Relaxed structures from a DFT study of Al(C2H5)2Cl adsorbed on Al-terminated θ-CuAl2(001)

They can include metastable forms and reference structures, such as a clean host or a free molecule. Learned potentials proposed many of the starting structures, and made any amorphous part.

A slab (Al65C4ClCu24H10), relaxed in rev-vdW-DF2 with the first 48 atoms held:
104
Lattice="12.0884 0 0 0 12.0884 0 0 0 25" pbc="T T F"
Al 3.979 0.957 6
Al 10.023 0.957 6
Al 0.957 2.065 6
Al 7.001 2.065 6
Al 5.088 3.979 6
Al 11.132 3.979 6
Al 2.065 5.088 6
Al 8.11 5.088 6
Al 3.979 7.001 6
Al 10.023 7.001 6
Al 0.957 8.11 6
Al 7.001 8.11 6
Al 5.088 10.023 6
Al 11.132 10.023 6
Al 2.065 11.132 6
Al 8.11 11.132 6
Cu 0 0 7.218
Cu 6.044 0 7.218
Cu 3.022 3.022 7.218
Cu 9.066 3.022 7.218
Cu 0 6.044 7.218
Cu 6.044 6.044 7.218
Cu 3.022 9.066 7.218
Cu 9.066 9.066 7.218
Al 2.065 0.957 8.435
Al 8.11 0.957 8.435
Al 5.088 2.065 8.435
Al 11.132 2.065 8.435
Al 0.957 3.979 8.435
Al 7.001 3.979 8.435
Al 3.979 5.088 8.435
Al 10.023 5.088 8.435
Al 2.065 7.001 8.435
Al 8.11 7.001 8.435
Al 5.088 8.11 8.435
Al 11.132 8.11 8.435
Al 0.957 10.023 8.435
Al 7.001 10.023 8.435
Al 3.979 11.132 8.435
Al 10.023 11.132 8.435
Cu 0 0 9.653
Cu 6.044 0 9.653
Cu 3.022 3.022 9.653
Cu 9.066 3.022 9.653
Cu 0 6.044 9.653
Cu 6.044 6.044 9.653
Cu 3.022 9.066 9.653
Cu 9.066 9.066 9.653
Al 3.963 0.96 10.822
Al 10.023 0.957 10.832
Al 0.947 2.086 10.803
Al 7 2.07 10.816
Al 5.114 3.955 10.789
Al 11.152 3.97 10.804
Al 8.135 5.099 10.815
Al 3.963 6.985 10.815
Al 10.026 6.986 10.821
Al 0.932 8.137 10.788
Al 6.995 8.124 10.818
Al 5.101 10.018 10.819
Al 11.135 10.023 10.816
Al 8.127 11.149 10.811
Al 2.077 11.158 10.815
Al 2.057 5.079 10.866
Cu 6.041 0.008 12.123
Cu 12.084 0.006 12.123
Cu 9.071 3.018 12.123
Cu 3.005 3.052 12.139
Cu 0.029 6.03 12.139
Cu 6.072 6.055 12.115
Cu 3.033 9.094 12.116
Cu 9.074 9.064 12.122
Al 2.107 7.031 13.048
Al 8.137 0.924 13.106
Al 2.061 0.973 13.123
Al 5.104 2.098 13.106
Al 11.223 2.157 13.06
Al 6.973 3.945 13.09
Al 4.01 5.126 13.051
Al 10.038 5.085 13.123
Al 8.189 6.947 13.088
Al 11.164 8.13 13.105
Al 5.147 8.167 13.085
Al 0.924 9.998 13.091
Al 6.996 10.019 13.113
Al 3.923 11.212 13.088
Al 9.991 11.159 13.107
Al 0.982 4.007 13.307
Al 2.977 5.996 15.525
H 6.248 6.21 15.525
Cl 1.322 4.361 15.641
H 3.351 9.238 15.567
H 1.192 7.871 15.872
H 4.766 4.158 15.954
C 4.55 5.141 16.409
C 2.137 7.598 16.373
C 5.834 5.972 16.519
C 3.028 8.834 16.542
H 5.663 6.931 17.032
H 6.623 5.441 17.077
H 3.942 8.608 17.113
H 2.509 9.65 17.071
H 4.158 4.911 17.421
H 1.833 7.21 17.366

A slab (Al65C4ClCu24H10), relaxed in rev-vdW-DF2 with the first 48 atoms held:
104
Lattice="12.0884 0 0 0 12.0884 0 0 0 25" pbc="T T F"
Al 3.979 0.957 6
Al 10.023 0.957 6
Al 0.957 2.065 6
Al 7.001 2.065 6
Al 5.088 3.979 6
Al 11.132 3.979 6
Al 2.065 5.088 6
Al 8.11 5.088 6
Al 3.979 7.001 6
Al 10.023 7.001 6
Al 0.957 8.11 6
Al 7.001 8.11 6
Al 5.088 10.023 6
Al 11.132 10.023 6
Al 2.065 11.132 6
Al 8.11 11.132 6
Cu 0 0 7.218
Cu 6.044 0 7.218
Cu 3.022 3.022 7.218
Cu 9.066 3.022 7.218
Cu 0 6.044 7.218
Cu 6.044 6.044 7.218
Cu 3.022 9.066 7.218
Cu 9.066 9.066 7.218
Al 2.065 0.957 8.435
Al 8.11 0.957 8.435
Al 5.088 2.065 8.435
Al 11.132 2.065 8.435
Al 0.957 3.979 8.435
Al 7.001 3.979 8.435
Al 3.979 5.088 8.435
Al 10.023 5.088 8.435
Al 2.065 7.001 8.435
Al 8.11 7.001 8.435
Al 5.088 8.11 8.435
Al 11.132 8.11 8.435
Al 0.957 10.023 8.435
Al 7.001 10.023 8.435
Al 3.979 11.132 8.435
Al 10.023 11.132 8.435
Cu 0 0 9.653
Cu 6.044 0 9.653
Cu 3.022 3.022 9.653
Cu 9.066 3.022 9.653
Cu 0 6.044 9.653
Cu 6.044 6.044 9.653
Cu 3.022 9.066 9.653
Cu 9.066 9.066 9.653
Al 3.959 0.933 10.783
Al 10.013 0.949 10.816
Al 0.941 2.086 10.8
Al 6.99 2.078 10.816
Al 5.092 3.97 10.809
Al 11.135 3.97 10.819
Al 2.1 5.123 10.775
Al 8.099 5.089 10.825
Al 9.986 6.98 10.782
Al 6.962 8.127 10.773
Al 5.068 10.003 10.813
Al 11.146 9.988 10.772
Al 2.075 11.111 10.849
Al 8.121 11.143 10.814
Al 3.982 7.034 10.884
Al 0.975 8.091 10.88
Cu 0 0.026 12.11
Cu 6.072 0.004 12.107
Cu 3.019 3.007 12.087
Cu 9.062 3.023 12.135
Cu 6.018 6.035 12.137
Cu 12.046 6.04 12.11
Cu 9.02 9.076 12.09
Cu 2.986 9.019 12.345
Al 3.894 5.098 13.046
Al 6.874 9.925 13.002
Al 0.747 9.979 13.044
Al 2.097 0.943 13.072
Al 8.184 0.896 13.091
Al 5.081 2.06 13.1
Al 11.189 2.131 13.092
Al 6.939 3.914 13.097
Al 0.967 3.983 13.093
Al 9.946 5.142 13.089
Al 8.095 7.007 13.081
Al 11.033 8.091 13.094
Al 10.032 11.117 13.106
Al 3.995 11.233 13.086
Al 1.955 6.842 13.245
Al 5.117 8.001 13.335
Al 3.173 8.971 14.892
H 5.314 6.858 15.273
Cl 1.568 7.361 15.559
C 4.885 7.834 15.583
H 1.26 11.541 15.56
H 6.851 8.789 15.742
H 3.667 11.132 16.239
H 4.106 7.479 16.287
C 5.942 8.645 16.347
C 2.917 10.326 16.329
C 1.513 10.93 16.445
H 0.738 10.152 16.536
H 5.579 9.646 16.623
H 6.24 8.13 17.275
H 3.167 9.781 17.259
H 1.422 11.592 17.321

A slab (Al65C4ClCu24H10), relaxed in rev-vdW-DF2 with the first 48 atoms held:
104
Lattice="12.0884 0 0 0 12.0884 0 0 0 25" pbc="T T F"
Al 3.979 0.957 6
Al 10.023 0.957 6
Al 0.957 2.065 6
Al 7.001 2.065 6
Al 5.088 3.979 6
Al 11.132 3.979 6
Al 2.065 5.088 6
Al 8.11 5.088 6
Al 3.979 7.001 6
Al 10.023 7.001 6
Al 0.957 8.11 6
Al 7.001 8.11 6
Al 5.088 10.023 6
Al 11.132 10.023 6
Al 2.065 11.132 6
Al 8.11 11.132 6
Cu 0 0 7.218
Cu 6.044 0 7.218
Cu 3.022 3.022 7.218
Cu 9.066 3.022 7.218
Cu 0 6.044 7.218
Cu 6.044 6.044 7.218
Cu 3.022 9.066 7.218
Cu 9.066 9.066 7.218
Al 2.065 0.957 8.435
Al 8.11 0.957 8.435
Al 5.088 2.065 8.435
Al 11.132 2.065 8.435
Al 0.957 3.979 8.435
Al 7.001 3.979 8.435
Al 3.979 5.088 8.435
Al 10.023 5.088 8.435
Al 2.065 7.001 8.435
Al 8.11 7.001 8.435
Al 5.088 8.11 8.435
Al 11.132 8.11 8.435
Al 0.957 10.023 8.435
Al 7.001 10.023 8.435
Al 3.979 11.132 8.435
Al 10.023 11.132 8.435
Cu 0 0 9.653
Cu 6.044 0 9.653
Cu 3.022 3.022 9.653
Cu 9.066 3.022 9.653
Cu 0 6.044 9.653
Cu 6.044 6.044 9.653
Cu 3.022 9.066 9.653
Cu 9.066 9.066 9.653
Al 9.997 0.945 10.814
Al 0.929 2.091 10.786
Al 6.981 2.076 10.803
Al 5.097 3.959 10.805
Al 11.132 3.975 10.816
Al 2.082 5.087 10.823
Al 8.109 5.088 10.833
Al 3.967 6.977 10.817
Al 10.006 6.984 10.81
Al 0.944 8.113 10.819
Al 6.998 8.108 10.816
Al 5.115 9.993 10.786
Al 11.137 10.008 10.819
Al 2.081 11.149 10.813
Al 8.107 11.147 10.821
Al 3.988 0.968 10.863
Cu 6.018 0.016 12.136
Cu 3.041 2.997 12.14
Cu 9.061 3.028 12.123
Cu 0.005 6.035 12.123
Cu 6.048 6.038 12.125
Cu 3.013 9.042 12.116
Cu 9.059 9.069 12.123
Cu 12.06 12.075 12.116
Al 2.032 0.925 13.042
Al 3.937 11.111 13.033
Al 8.094 0.963 13.124
Al 11.155 2.095 13.091
Al 0.935 3.942 13.102
Al 6.907 3.884 13.061
Al 3.978 5.08 13.122
Al 9.996 5.121 13.106
Al 2.116 6.934 13.099
Al 8.142 6.974 13.108
Al 5.119 8.136 13.095
Al 11.133 8.109 13.114
Al 0.896 9.957 13.081
Al 6.967 10.002 13.104
Al 9.941 11.188 13.087
Al 5.061 2.033 13.313
Al 3.04 0.055 15.492
H 11.916 11.745 15.595
Cl 4.729 1.648 15.651
H 1.141 1.83 15.882
H 4.694 10.15 15.856
H 3.024 9.653 16.107
C 3.742 10.468 16.316
C 1.46 0.896 16.375
C 0.267 12.039 16.564
H 0.556 11.108 17.079
H 11.547 0.412 17.155
H 1.861 1.209 17.359
C 3.925 10.651 17.833
H 4.657 11.442 18.06
H 4.286 9.727 18.315
H 2.982 10.928 18.329

A slab (Al65C4ClCu24H10), relaxed in rev-vdW-DF2 with the first 48 atoms held:
104
Lattice="12.0884 0 0 0 12.0884 0 0 0 25" pbc="T T F"
Al 3.979 0.957 6
Al 10.023 0.957 6
Al 0.957 2.065 6
Al 7.001 2.065 6
Al 5.088 3.979 6
Al 11.132 3.979 6
Al 2.065 5.088 6
Al 8.11 5.088 6
Al 3.979 7.001 6
Al 10.023 7.001 6
Al 0.957 8.11 6
Al 7.001 8.11 6
Al 5.088 10.023 6
Al 11.132 10.023 6
Al 2.065 11.132 6
Al 8.11 11.132 6
Cu 0 0 7.218
Cu 6.044 0 7.218
Cu 3.022 3.022 7.218
Cu 9.066 3.022 7.218
Cu 0 6.044 7.218
Cu 6.044 6.044 7.218
Cu 3.022 9.066 7.218
Cu 9.066 9.066 7.218
Al 2.065 0.957 8.435
Al 8.11 0.957 8.435
Al 5.088 2.065 8.435
Al 11.132 2.065 8.435
Al 0.957 3.979 8.435
Al 7.001 3.979 8.435
Al 3.979 5.088 8.435
Al 10.023 5.088 8.435
Al 2.065 7.001 8.435
Al 8.11 7.001 8.435
Al 5.088 8.11 8.435
Al 11.132 8.11 8.435
Al 0.957 10.023 8.435
Al 7.001 10.023 8.435
Al 3.979 11.132 8.435
Al 10.023 11.132 8.435
Cu 0 0 9.653
Cu 6.044 0 9.653
Cu 3.022 3.022 9.653
Cu 9.066 3.022 9.653
Cu 0 6.044 9.653
Cu 6.044 6.044 9.653
Cu 3.022 9.066 9.653
Cu 9.066 9.066 9.653
Al 3.975 0.956 10.816
Al 10.009 0.952 10.82
Al 0.946 2.091 10.814
Al 6.984 2.082 10.811
Al 5.089 3.979 10.832
Al 11.149 3.98 10.82
Al 2.076 5.107 10.803
Al 8.109 5.093 10.815
Al 3.958 6.992 10.805
Al 9.996 6.977 10.787
Al 6.976 8.122 10.816
Al 5.086 10.008 10.824
Al 11.148 10.006 10.814
Al 8.114 11.146 10.818
Al 2.09 11.159 10.788
Al 0.966 8.1 10.866
Cu 12.076 0.027 12.117
Cu 3.03 3.028 12.123
Cu 9.071 3.031 12.123
Cu 6.038 6.041 12.123
Cu 0.018 6.069 12.137
Cu 2.993 9.051 12.142
Cu 9.042 9.078 12.113
Cu 6.037 12.083 12.123
Al 11.105 8.144 13.046
Al 0.916 10.053 13.047
Al 2.096 0.934 13.092
Al 8.112 0.956 13.114
Al 5.123 2.092 13.106
Al 11.191 2.148 13.087
Al 6.975 3.95 13.107
Al 0.967 3.995 13.126
Al 9.996 5.13 13.093
Al 3.887 5.18 13.061
Al 8.13 6.977 13.095
Al 5.079 8.112 13.121
Al 6.934 9.972 13.099
Al 3.944 11.155 13.103
Al 9.96 11.19 13.084
Al 2.037 7.027 13.31
Al 0.038 9.026 15.515
H 11.742 0.176 15.56
Cl 1.68 7.381 15.647
H 9.582 8.537 15.781
H 1.821 10.94 15.836
H 10.612 6.181 15.911
C 0.89 10.632 16.342
C 10.474 8.318 16.396
C 12.043 11.832 16.53
C 10.493 6.835 16.791
H 0.429 0.555 17.108
H 11.117 11.555 17.059
H 9.56 6.533 17.294
H 10.365 8.947 17.301
H 1.212 10.241 17.328
H 11.326 6.604 17.472

A slab (Al65C4ClCu24H10), relaxed in rev-vdW-DF2 with the first 48 atoms held:
104
Lattice="12.0884 0 0 0 12.0884 0 0 0 25" pbc="T T F"
Al 3.979 0.957 6
Al 10.023 0.957 6
Al 0.957 2.065 6
Al 7.001 2.065 6
Al 5.088 3.979 6
Al 11.132 3.979 6
Al 2.065 5.088 6
Al 8.11 5.088 6
Al 3.979 7.001 6
Al 10.023 7.001 6
Al 0.957 8.11 6
Al 7.001 8.11 6
Al 5.088 10.023 6
Al 11.132 10.023 6
Al 2.065 11.132 6
Al 8.11 11.132 6
Cu 0 0 7.218
Cu 6.044 0 7.218
Cu 3.022 3.022 7.218
Cu 9.066 3.022 7.218
Cu 0 6.044 7.218
Cu 6.044 6.044 7.218
Cu 3.022 9.066 7.218
Cu 9.066 9.066 7.218
Al 2.065 0.957 8.435
Al 8.11 0.957 8.435
Al 5.088 2.065 8.435
Al 11.132 2.065 8.435
Al 0.957 3.979 8.435
Al 7.001 3.979 8.435
Al 3.979 5.088 8.435
Al 10.023 5.088 8.435
Al 2.065 7.001 8.435
Al 8.11 7.001 8.435
Al 5.088 8.11 8.435
Al 11.132 8.11 8.435
Al 0.957 10.023 8.435
Al 7.001 10.023 8.435
Al 3.979 11.132 8.435
Al 10.023 11.132 8.435
Cu 0 0 9.653
Cu 6.044 0 9.653
Cu 3.022 3.022 9.653
Cu 9.066 3.022 9.653
Cu 0 6.044 9.653
Cu 6.044 6.044 9.653
Cu 3.022 9.066 9.653
Cu 9.066 9.066 9.653
Al 3.94 0.933 10.777
Al 6.961 2.091 10.775
Al 11.16 3.95 10.777
Al 5.074 3.976 10.824
Al 2.065 5.091 10.814
Al 8.112 5.094 10.823
Al 3.965 6.983 10.813
Al 10.007 6.978 10.801
Al 0.935 8.13 10.789
Al 6.987 8.115 10.816
Al 5.095 10.009 10.807
Al 11.141 10.039 10.844
Al 2.049 11.15 10.831
Al 8.13 11.166 10.774
Al 10.052 0.983 10.881
Al 0.951 2.041 10.883
Cu 2.993 3.027 12.131
Cu 9.03 3.025 12.111
Cu 6.039 6.036 12.135
Cu 12.087 6.055 12.091
Cu 9.059 9.035 12.109
Cu 3.038 9.056 12.109
Cu 6.013 12.075 12.082
Cu 12.069 0.046 12.336
Al 3.918 11.177 13.04
Al 9.817 11.159 13.038
Al 8.015 0.971 13.069
Al 5.062 2.043 13.09
Al 6.914 3.909 13.085
Al 0.868 3.956 13.063
Al 3.92 5.138 13.1
Al 10.036 5.085 13.095
Al 8.163 6.931 13.092
Al 2.064 6.995 13.101
Al 11.156 8.122 13.075
Al 5.141 8.151 13.092
Al 0.956 9.929 13.09
Al 6.987 10.013 13.089
Al 2.148 0.999 13.257
Al 11.022 2.211 13.273
Al 11.762 0.212 14.909
H 9.734 2.381 15.003
C 10.517 1.808 15.544
Cl 1.736 1.168 15.572
H 10.098 9.495 15.596
H 9.886 1.038 16.035
H 11.817 3.472 16.119
H 0.368 10.194 16.196
C 11.617 10.902 16.317
C 10.297 10.14 16.469
C 11.15 2.732 16.59
H 9.433 10.819 16.565
H 10.376 3.285 17.146
H 11.839 11.461 17.247
H 11.751 2.174 17.321
H 10.297 9.487 17.357
